Relaxed surfaces of Fe2Co13 (C2/m)

Miller indices refer to the conventional cell with roughly a = 11.9 Å, b = 4.0 Å, c = 7.3 Å, beta = 105.8°. A slab's termination, or an adsorbate's site, needn't be the most stable one. Unless it was free, the lattice is the bulk crystal's, which may come from another functional.

A (310) slab (65 Co and 10 Fe atoms, net moment 153.9 μB), relaxed in r2SCAN:
75
Lattice="7.2959 0 0 1.6251 8.271 0 0 0 27.3852" pbc="T T F"
Fe 3.985 6.37 7.137
Co 1.552 6.395 7.203
Co 6.436 6.427 7.252
Co 0.783 0.293 7.694
Co 3.2 0.32 7.703
Co 5.65 0.331 7.69
Co 1.633 2.522 8.203
Co 4.062 2.55 8.226
Co 6.495 2.536 8.267
Co 2.454 4.743 8.645
Co 7.32 4.741 8.666
Co 4.877 4.764 8.675
Co 3.228 6.98 9.287
Co 5.657 6.999 9.322
Fe 8.086 7.016 9.291
Fe 2.405 0.963 9.838
Co 4.834 0.982 9.83
Co 7.285 0.958 9.856
Co 0.819 3.201 10.346
Co 3.248 3.191 10.385
Co 5.672 3.188 10.394
Co 1.644 5.4 10.913
Co 4.079 5.409 10.911
Co 6.508 5.387 10.921
Co 2.432 7.612 11.515
Co 4.859 7.64 11.492
Co 7.291 7.637 11.497
Co 1.609 1.597 12.044
Fe 6.479 1.599 12.046
Co 4.062 1.581 12.057
Fe 2.43 3.812 12.594
Co 4.848 3.825 12.585
Co 7.306 3.815 12.585
Co 3.26 6.035 13.14
Co 5.691 6.029 13.14
Co 8.119 6.055 13.119
Co 0 0 13.693
Co 2.44 0.015 13.677
Co 6.481 8.256 13.708
Co 3.23 2.241 14.245
Co 5.662 2.235 14.245
Co 0.802 2.216 14.267
Co 4.073 4.445 14.8
Co 1.615 4.456 14.8
Fe 6.491 4.459 14.791
Fe 2.442 6.672 15.339
Co 4.859 6.69 15.328
Co 7.312 6.674 15.341
Co 1.63 0.634 15.889
Co 4.062 0.631 15.894
Co 6.489 0.659 15.87
Co 2.413 2.883 16.464
Co 4.842 2.862 16.475
Co 7.277 2.871 16.472
Co 3.249 5.083 16.991
Co 5.673 5.08 17
Co 8.102 5.07 17.039
Co 1.637 7.312 17.53
Fe 6.516 7.308 17.547
Co 4.087 7.289 17.555
Fe 0.835 1.255 18.094
Co 3.264 1.272 18.063
Co 5.693 1.291 18.098
Co 1.601 3.53 18.719
Co 4.044 3.507 18.71
Co 6.467 3.528 18.74
Co 2.426 5.735 19.118
Co 4.859 5.721 19.159
Co 7.288 5.749 19.183
Co 3.271 7.939 19.695
Co 5.721 7.951 19.682
Co 8.138 7.978 19.691
Co 2.485 1.843 20.133
Fe 4.936 1.901 20.248
Co 7.369 1.876 20.182

A (100) slab (39 Co and 6 Fe atoms, net moment 92.8 μB), relaxed in r2SCAN:
45
Lattice="3.9704 0 0 0 7.2959 0 0 0 30.2285" pbc="T T F"
Fe 0 0.739 7.102
Co 0 5.602 7.233
Co 0 3.187 7.266
Co 1.985 6.48 8.148
Co 1.985 1.598 8.177
Co 1.985 4.045 8.18
Co 0 7.282 9.349
Co 0 2.397 9.422
Co 0 4.832 9.399
Co 1.985 0.815 10.485
Co 1.985 3.253 10.526
Co 1.985 5.688 10.514
Co 0 1.617 11.677
Co 0 4.071 11.669
Fe 0 6.495 11.671
Co 1.985 0.011 12.812
Fe 1.985 2.436 12.813
Co 1.985 4.852 12.833
Co 0 0.812 13.989
Co 0 3.247 13.966
Co 0 5.68 13.954
Co 1.985 1.625 15.114
Co 1.985 4.064 15.136
Co 1.985 6.482 15.093
Co 0 2.438 16.24
Co 0 0.003 16.263
Co 0 4.866 16.275
Fe 1.985 0.815 17.416
Co 1.985 3.239 17.416
Co 1.985 5.694 17.396
Co 0 1.634 18.551
Fe 0 4.051 18.558
Co 0 6.475 18.56
Co 1.985 2.435 19.743
Co 1.985 4.858 19.714
Co 1.985 7.293 19.703
Co 0 0.853 20.807
Co 0 5.714 20.829
Co 0 3.264 20.879
Co 1.985 6.501 22.048
Co 1.985 1.652 22.052
Co 1.985 4.066 22.081
Co 0 0.063 22.962
Co 0 4.944 22.995
Fe 0 2.512 23.127

A (31-1) slab (65 Co and 10 Fe atoms, net moment 153.4 μB), relaxed in r2SCAN:
75
Lattice="8.309 0 0 4.0308 7.2627 0 0 0 27.7262" pbc="T T F"
Co 6.404 6.525 7.269
Fe 6.179 0.343 7.383
Co 1.621 1.565 7.588
Co 5.458 2.682 7.735
Co 9.201 3.886 7.958
Co 4.708 4.985 8.076
Co 8.54 6.148 8.262
Co 0.041 0 8.387
Co 3.788 1.155 8.453
Co 7.604 2.279 8.627
Co 3.079 3.432 8.849
Co 6.865 4.574 8.949
Co 10.705 5.712 9.162
Fe 6.187 6.891 9.514
Co 5.948 0.763 9.646
Co 1.422 1.937 9.863
Fe 5.22 3.071 9.996
Co 8.998 4.246 10.205
Co 4.504 5.367 10.392
Co 8.305 6.532 10.595
Co 8.058 0.407 10.746
Co 3.587 1.555 10.931
Co 7.365 2.686 11.086
Co 2.824 3.834 11.272
Co 6.677 4.971 11.443
Co 10.466 6.128 11.63
Co 1.9 0.024 11.866
Co 5.713 1.16 12.036
Fe 9.503 2.321 12.221
Co 4.985 3.468 12.38
Co 8.791 4.621 12.582
Fe 4.273 5.764 12.75
Co 8.067 6.925 12.949
Co 7.847 0.801 13.133
Co 3.318 1.955 13.314
Co 7.105 3.109 13.471
Co 2.632 4.255 13.684
Co 6.412 5.394 13.863
Co 10.192 6.533 14.042
Co 1.687 0.417 14.255
Co 5.475 1.571 14.412
Co 9.255 2.725 14.593
Co 4.756 3.863 14.777
Fe 8.55 5.024 14.976
Co 4.033 6.167 15.144
Co 3.808 0.058 15.346
Fe 7.598 1.205 15.505
Co 3.08 2.366 15.69
Co 6.893 3.501 15.86
Co 10.666 4.66 16.096
Co 6.146 5.817 16.283
Co 9.999 6.954 16.454
Co 1.427 0.84 16.64
Co 5.206 1.97 16.795
Co 9.044 3.119 16.98
Co 4.518 4.256 17.131
Co 8.319 5.421 17.335
Co 3.826 6.542 17.521
Fe 3.573 0.455 17.73
Co 7.371 1.588 17.863
Co 2.845 2.763 18.08
Fe 6.636 3.897 18.212
Co 10.427 5.076 18.564
Co 5.959 6.215 18.778
Co 5.714 0.094 18.877
Co 1.189 1.247 19.099
Co 5.004 2.37 19.273
Co 8.752 3.526 19.339
Co 4.283 4.64 19.464
Co 8.115 5.804 19.65
Co 11.932 6.902 19.768
Co 3.335 0.844 19.991
Co 7.172 1.961 20.139
Fe 2.613 3.182 20.343
Co 6.42 4.264 20.457

A (111) slab (65 Co and 10 Fe atoms, net moment 154.7 μB), relaxed in r2SCAN:
75
Lattice="6.2866 0 0 -0.6322 8.2822 0 0 0 29.9136" pbc="T T F"
Co 1.884 0.313 7.261
Fe 3.772 7.364 7.366
Co -0.032 6.273 7.593
Co 2.523 4.946 7.801
Co 5.017 3.701 8.023
Co 1.277 2.444 8.177
Co 3.78 1.236 8.355
Co 6.248 0.053 8.554
Co 1.9 6.996 8.769
Co 4.402 5.77 8.961
Co 0.621 4.567 9.149
Co 3.135 3.329 9.378
Co 5.663 2.109 9.594
Fe 1.912 0.865 9.841
Co 3.797 7.913 10.064
Co -0.031 6.675 10.27
Fe 2.501 5.422 10.513
Co 5.046 4.187 10.72
Co 1.258 2.942 10.907
Co 3.771 1.715 11.124
Co 0.009 0.488 11.339
Co 1.886 7.516 11.54
Co 4.398 6.284 11.76
Co 0.627 5.052 11.978
Co 3.144 3.802 12.189
Co 5.672 2.575 12.409
Co 1.898 1.351 12.628
Co 4.389 0.102 12.824
Fe 0.009 7.143 13.043
Co 2.537 5.908 13.267
Co 5.009 4.663 13.46
Fe 1.254 3.43 13.681
Co 3.795 2.183 13.9
Co -0.003 0.938 14.091
Co 1.879 7.996 14.31
Co 4.409 6.762 14.531
Co 0.631 5.517 14.741
Co 3.147 4.284 14.957
Co 5.663 3.051 15.173
Co 1.884 1.806 15.382
Co 4.415 0.572 15.603
Co 0.01 7.63 15.822
Co 2.498 6.385 16.014
Fe 5.04 5.139 16.233
Co 1.284 3.905 16.453
Co 3.757 2.66 16.647
Fe -0.002 1.425 16.87
Co 2.537 0.184 17.089
Co 4.395 7.217 17.285
Co 0.622 5.993 17.505
Co 3.15 4.766 17.725
Co 5.667 3.516 17.936
Co 1.895 2.284 18.153
Co 4.408 1.052 18.374
Co -0.002 8.08 18.575
Co 2.523 6.853 18.79
Co 5.036 5.626 19.006
Co 1.247 4.381 19.194
Fe 3.792 3.146 19.4
Co 0.038 1.893 19.643
Co 2.497 0.656 19.85
Fe 4.382 7.703 20.073
Co 0.63 6.459 20.32
Co 3.159 5.239 20.535
Co 5.672 4.001 20.765
Co 1.892 2.799 20.952
Co 4.393 1.572 21.144
Co 0.678 0.233 21.359
Co 2.513 7.332 21.558
Co 5.017 6.124 21.736
Co 1.276 4.867 21.89
Co 3.77 3.622 22.112
Co 0.039 2.295 22.321
Fe 2.522 1.204 22.547
Co 4.41 8.256 22.652

A (11-1) slab (52 Co and 8 Fe atoms, net moment 123.2 μB), relaxed in r2SCAN with the first 20 atoms held:
60
Lattice="6.2866 0 0 3.1468 7.69 0 0 0 26.7581" pbc="T T F"
Co 1.262 1.031 11.656
Co 3.17 2.574 11.662
Co 5.039 4.105 11.658
Co 6.93 5.659 11.653
Co 8.827 7.179 11.664
Co 3.772 0.509 12.805
Co 5.642 2.04 12.801
Co 7.549 3.583 12.807
Co 3.132 5.125 12.798
Co 5.028 6.645 12.81
Fe 1.883 1.537 13.948
Co 7.543 6.147 13.949
Co 0.015 0.005 13.952
Co 3.779 3.076 13.951
Fe 5.675 4.615 13.954
Co 4.426 1.027 15.103
Co 6.295 2.569 15.095
Co 1.916 4.112 15.101
Co 3.786 5.643 15.097
Co 5.677 7.197 15.092
Fe 1.962 1.584 7.122
Fe 7.601 6.194 7.118
Co 3.833 3.134 7.23
Co 5.709 4.653 7.237
Co 0.06 0.047 7.255
Co 4.408 1.037 8.137
Co 6.315 2.567 8.178
Co 1.898 4.124 8.158
Co 3.791 5.643 8.172
Co 5.682 7.197 8.17
Co 0.623 0.508 9.397
Co 2.523 2.054 9.352
Co 4.399 3.593 9.394
Co 6.302 5.124 9.393
Co 8.177 6.667 9.351
Co 5.023 1.526 10.504
Fe 6.924 3.069 10.502
Co 2.499 4.604 10.508
Co 4.406 6.148 10.51
Fe 6.279 7.685 10.493
Co 2.521 2.052 16.249
Co 8.169 6.674 16.246
Co 0.639 0.493 16.258
Co 4.395 3.586 16.252
Co 6.302 5.123 16.259
Co 5.021 1.535 17.353
Fe 6.907 3.058 17.39
Co 2.497 4.601 17.356
Fe 4.405 6.141 17.388
Co 6.272 7.666 17.371
Co 1.279 1.025 18.613
Co 3.156 2.574 18.61
Co 5.049 4.104 18.593
Co 6.934 5.645 18.637
Co 8.812 7.195 18.578
Co 3.74 0.491 19.532
Co 5.627 2.007 19.522
Co 3.106 5.112 19.508
Co 7.516 3.548 19.575
Co 5.009 6.62 19.573

A (110) slab (52 Co and 8 Fe atoms, net moment 122.9 μB), relaxed in r2SCAN:
60
Lattice="6.2866 0 0 -1.886 7.048 0 0 0 28.4147" pbc="T T F"
Co 1.304 1.992 7.204
Co 0.639 4.342 7.209
Co 0.033 6.694 7.204
Fe 2.518 5.683 7.82
Co 3.76 0.997 7.88
Co 3.137 3.34 7.91
Co 6.281 0.018 8.539
Co 5.633 2.359 8.496
Co 5.016 4.722 8.51
Fe 1.907 1.323 9.344
Co 1.251 3.658 9.337
Co 0.649 6.021 9.344
Co 4.436 0.349 10.076
Co 3.786 2.687 10.096
Co 3.149 5.035 10.068
Co -0.002 1.697 10.818
Co -0.625 4.048 10.821
Co -1.286 6.381 10.811
Co 2.519 0.665 11.586
Co 1.893 3.041 11.591
Fe 1.25 5.372 11.578
Co 4.386 2.021 12.332
Co 3.793 4.37 12.332
Co 3.147 6.72 12.327
Fe 0.64 1.012 13.079
Co -0.005 3.341 13.077
Co -0.625 5.716 13.082
Co 3.171 0.005 13.844
Co 2.511 2.344 13.835
Co 1.887 4.694 13.832
Co 5.039 1.347 14.583
Co 4.414 3.698 14.58
Co 3.755 6.036 14.57
Co 1.264 0.325 15.333
Co 0.645 2.701 15.338
Fe -0.001 5.029 15.335
Co 3.133 1.672 16.083
Co 2.54 4.02 16.082
Co 1.893 6.369 16.087
Fe 5.675 0.669 16.837
Co 5.033 3 16.824
Co 4.407 5.377 16.829
Co 1.264 1.993 17.594
Co 0.641 4.345 17.597
Co 0.039 6.709 17.604
Co 3.777 1.006 18.347
Co 3.14 3.355 18.319
Co 2.49 5.693 18.339
Co 6.277 0.021 19.071
Co -0.611 2.384 19.078
Fe 5.019 4.719 19.07
Co 1.91 1.32 19.905
Co 1.292 3.682 19.919
Co 0.645 6.023 19.876
Co 3.788 2.702 20.505
Co 3.165 5.045 20.535
Fe 4.408 0.358 20.595
Co 0 1.699 21.205
Co -0.665 4.049 21.211
Co -1.28 6.395 21.211
